Relaxed surfaces of SrRuGe3 (I4mm)

Miller indices refer to the conventional cell with roughly a = 4.4 Å, c = 10.1 Å. A slab's termination, or an adsorbate's site, needn't be the most stable one. Unless it was free, the lattice is the bulk crystal's, which may come from another functional.

A (100) slab (18 Ge, 6 Ru and 6 Sr atoms), relaxed in r2SCAN:
30
Lattice="4.4697 0 0 0 10.153 0 0 0 26.5742" pbc="T T F"
Ge 2.235 2.628 7.739
Ge 2.235 7.534 7.676
Sr 0 0.001 7.768
Ru 0 6.574 7.825
Ge 0 4.166 7.879
Ru 2.235 1.518 9.904
Ge 2.235 9.258 9.935
Ge 0 2.578 9.991
Sr 2.235 5.133 10.013
Ge 0 7.61 9.986
Ge 2.235 2.615 12.104
Ge 0 4.259 12.172
Ru 0 6.636 12.242
Ge 2.235 7.63 12.222
Sr 0 10.136 12.171
Ru 2.235 1.56 14.332
Ge 0 2.554 14.352
Sr 2.235 5.059 14.403
Ge 2.235 9.336 14.403
Ge 0 7.692 14.47
Sr 0 0.056 16.561
Ge 2.235 2.534 16.588
Ge 0 4.182 16.639
Ge 2.235 7.654 16.583
Ru 0 6.594 16.67
Ru 2.235 1.498 18.749
Ge 2.235 9.243 18.696
Sr 2.235 5.077 18.806
Ge 0 7.705 18.836
Ge 0 2.457 18.898

A (101) slab (24 Ge, 8 Ru and 8 Sr atoms), relaxed in r2SCAN with the first 18 atoms held:
40
Lattice="5.98 0 0 -2.6391 8.2916 0 0 0 31.7633" pbc="T T F"
Ge 1.34 1.869 12.828
Ge 3.011 6.015 12.828
Ge 3.585 3.374 13.497
Ge -0.724 7.52 13.497
Ru -0.374 2.56 14.456
Ru 1.296 6.706 14.456
Ge 5.65 0.133 14.874
Ge 1.34 4.279 14.874
Sr 2.629 1.35 15.882
Sr -1.681 5.496 15.882
Ge -0.33 2.542 16.919
Ge 1.34 6.688 16.919
Ge 1.915 4.047 17.588
Ge -2.395 8.193 17.588
Ru 3.935 3.233 18.547
Ru -0.374 7.379 18.547
Ge 3.98 0.806 18.965
Ge -0.33 4.952 18.965
Sr 3.33 8.284 8.001
Ge 3.026 1.216 8.735
Ge -1.295 5.321 8.804
Ge -0.761 2.796 9.484
Ge 0.829 6.82 9.5
Ru 1.299 1.87 10.327
Ru 2.949 6.052 10.356
Ge 2.97 3.624 10.742
Ge -1.297 7.746 10.884
Sr 4.292 0.693 11.858
Sr -0.01 4.811 11.882
Sr 0.96 2.065 19.881
Sr 2.589 6.107 19.968
Ge -0.504 7.531 20.94
Ge 3.842 3.136 21.029
Ge 4.594 0.668 21.593
Ge -0.014 4.363 21.942
Ru 2.167 3.892 22.641
Ru -2.126 7.985 22.606
Ge 3.836 5.596 23.132
Ge 1.278 1.809 23.21
Sr 0.854 6.874 23.811

A (112) slab (18 Ge, 6 Ru and 6 Sr atoms), relaxed in r2SCAN with the first 10 atoms held:
30
Lattice="5.98 0 0 0 6.3211 0 0 0 30.0733" pbc="T T F"
Ge 0.244 0 13.066
Ge 3.98 1.58 13.53
Sr 0.958 3.161 13.511
Ge 3.98 4.741 13.53
Ru 2.265 0 14.324
Ge 4.554 3.161 15.749
Sr 5.268 0 16.194
Ge 2.309 1.58 16.213
Ge 2.309 4.741 16.213
Ru 0.595 3.161 17.007
Ge 3.463 0 7.822
Sr 4.284 3.161 8.109
Ge 1.36 1.557 8.201
Ge 1.36 4.764 8.201
Ru 5.585 0 8.892
Ge 1.959 3.161 10.356
Ge 5.654 1.57 10.791
Ge 5.654 4.751 10.791
Sr 2.633 0 10.952
Ru 3.963 3.161 11.624
Ge 2.877 0 18.425
Ge 0.665 1.585 18.903
Sr 3.581 3.161 18.864
Ge 0.665 4.736 18.903
Ru 4.895 0 19.702
Ge 1.228 3.161 21.189
Sr 1.969 0 21.524
Ge 4.892 1.625 21.461
Ge 4.892 4.697 21.461
Ru 3.317 3.161 22.252

A (001) slab (9 Ge, 3 Ru and 3 Sr atoms), relaxed in r2SCAN with the first 5 atoms held:
15
Lattice="4.4697 0 0 0 4.4697 0 0 0 28.9694" pbc="T T F"
Ge 2.235 2.235 12.777
Sr 0 0 13.618
Ru 2.235 2.235 15.157
Ge 2.235 0 16.193
Ge 0 2.235 16.193
Ge 0 0 7.787
Sr 2.235 2.235 8.431
Ru 0 0 10.06
Ge 2.235 0 11.099
Ge 0 2.235 11.099
Ge 0 0 17.898
Sr 2.235 2.235 18.515
Ru 0 0 20.388
Ge 2.235 0 20.99
Ge 0 2.235 20.99

A (103) slab (72 Ge, 24 Ru and 24 Sr atoms), relaxed in r2SCAN with the first 56 atoms held:
120
Lattice="8.9394 0 0 -4.4697 16.8192 0 0 0 31.6144" pbc="T T F"
Ru 0 0.423 12.296
Ru 4.47 0.423 12.296
Ru -2.235 8.832 12.296
Ru 2.235 8.832 12.296
Sr 0 6.122 12.418
Sr 4.47 6.122 12.418
Sr -2.235 14.531 12.418
Sr 2.235 14.531 12.418
Ge 2.235 1.048 13.122
Ge 6.705 1.048 13.122
Ge 2.235 3.832 13.096
Ge 6.705 3.832 13.096
Ge 0 9.458 13.122
Ge 4.47 9.458 13.122
Ge 0 12.242 13.096
Ge 4.47 12.242 13.096
Ge 2.235 7.676 14.471
Ge 6.705 7.676 14.471
Ge 0 16.086 14.471
Ge 4.47 16.086 14.471
Ru 2.235 5.269 14.994
Ru 6.705 5.269 14.994
Ru 0 13.679 14.994
Ru 4.47 13.679 14.994
Sr 0 2.558 15.116
Sr 4.47 2.558 15.116
Sr -2.235 10.968 15.116
Sr 2.235 10.968 15.116
Ge 2.235 0.269 15.794
Ge 6.705 0.269 15.794
Ge 0 5.894 15.82
Ge 4.47 5.894 15.82
Ge 0 8.678 15.794
Ge 4.47 8.678 15.794
Ge -2.235 14.304 15.82
Ge 2.235 14.304 15.82
Ge 2.235 4.113 17.169
Ge 6.705 4.113 17.169
Ge 0 12.522 17.169
Ge 4.47 12.522 17.169
Ru 2.235 1.705 17.692
Ru 6.705 1.705 17.692
Ru 0 10.115 17.692
Ru 4.47 10.115 17.692
Sr 2.235 7.404 17.814
Sr 6.705 7.404 17.814
Sr 0 15.814 17.814
Sr 4.47 15.814 17.814
Ge 0 2.331 18.518
Ge 4.47 2.331 18.518
Ge 0 5.115 18.493
Ge 4.47 5.115 18.493
Ge -2.235 10.741 18.518
Ge 2.235 10.741 18.518
Ge -2.235 13.524 18.493
Ge 2.235 13.524 18.493
Ge 4.757 2.973 7.561
Ge -1.948 11.383 7.561
Ge 7.051 3.79 8.063
Ge 0.347 12.199 8.063
Ge 0.061 6.415 9.02
Ge 4.424 6.496 9.033
Ge 2.296 14.825 9.02
Ge -2.281 14.906 9.033
Sr 2.277 1.302 9.642
Ru -0.102 4.077 9.603
Ru 4.525 4.094 9.581
Sr 4.512 9.712 9.642
Ru -2.18 12.503 9.581
Ru 2.133 12.486 9.603
Sr 6.702 1.122 9.784
Sr -0.003 9.532 9.784
Ge 2.223 4.635 10.251
Ge 4.457 13.044 10.251
Ge 2.3 7.326 10.442
Ge 6.676 7.339 10.433
Ge -0.029 15.749 10.433
Ge 4.535 15.735 10.442
Ge 6.683 4.708 10.565
Ge -0.022 13.118 10.565
Ge 0.02 2.836 11.717
Ge 2.255 11.246 11.717
Ge 4.452 2.842 11.75
Ge -2.252 11.251 11.75
Ge 2.236 0.581 19.882
Ge 6.705 0.577 19.882
Ge 0.001 8.987 19.882
Ge 4.471 8.99 19.882
Sr 2.236 3.785 20.432
Sr 6.705 3.785 20.437
Ru 0.001 6.52 20.445
Ru 4.472 6.523 20.444
Sr 0 12.195 20.437
Sr 4.471 12.195 20.432
Ru -2.233 14.932 20.444
Ru 2.235 14.93 20.445
Ge 2.236 7.279 21.126
Ge 6.706 7.276 21.124
Ge 0.001 15.686 21.124
Ge 4.471 15.688 21.126
Ge 0.002 1.567 21.275
Ge 4.471 1.569 21.272
Ge -2.233 9.979 21.272
Ge 2.237 9.977 21.275
Ge 0 5.15 22.299
Ge 4.467 5.155 22.3
Ge -2.237 13.565 22.3
Ge 2.235 13.56 22.299
Sr 2.235 0.218 23.068
Sr 6.705 0.217 23.068
Sr 0.001 8.626 23.068
Sr 4.47 8.627 23.068
Ru 0.001 3.052 23.161
Ru 4.471 3.055 23.158
Ru -2.233 11.464 23.158
Ru 2.235 11.461 23.161
Ge 2.236 3.244 23.879
Ge 6.705 3.242 23.882
Ge 0.001 11.651 23.882
Ge 4.471 11.653 23.879
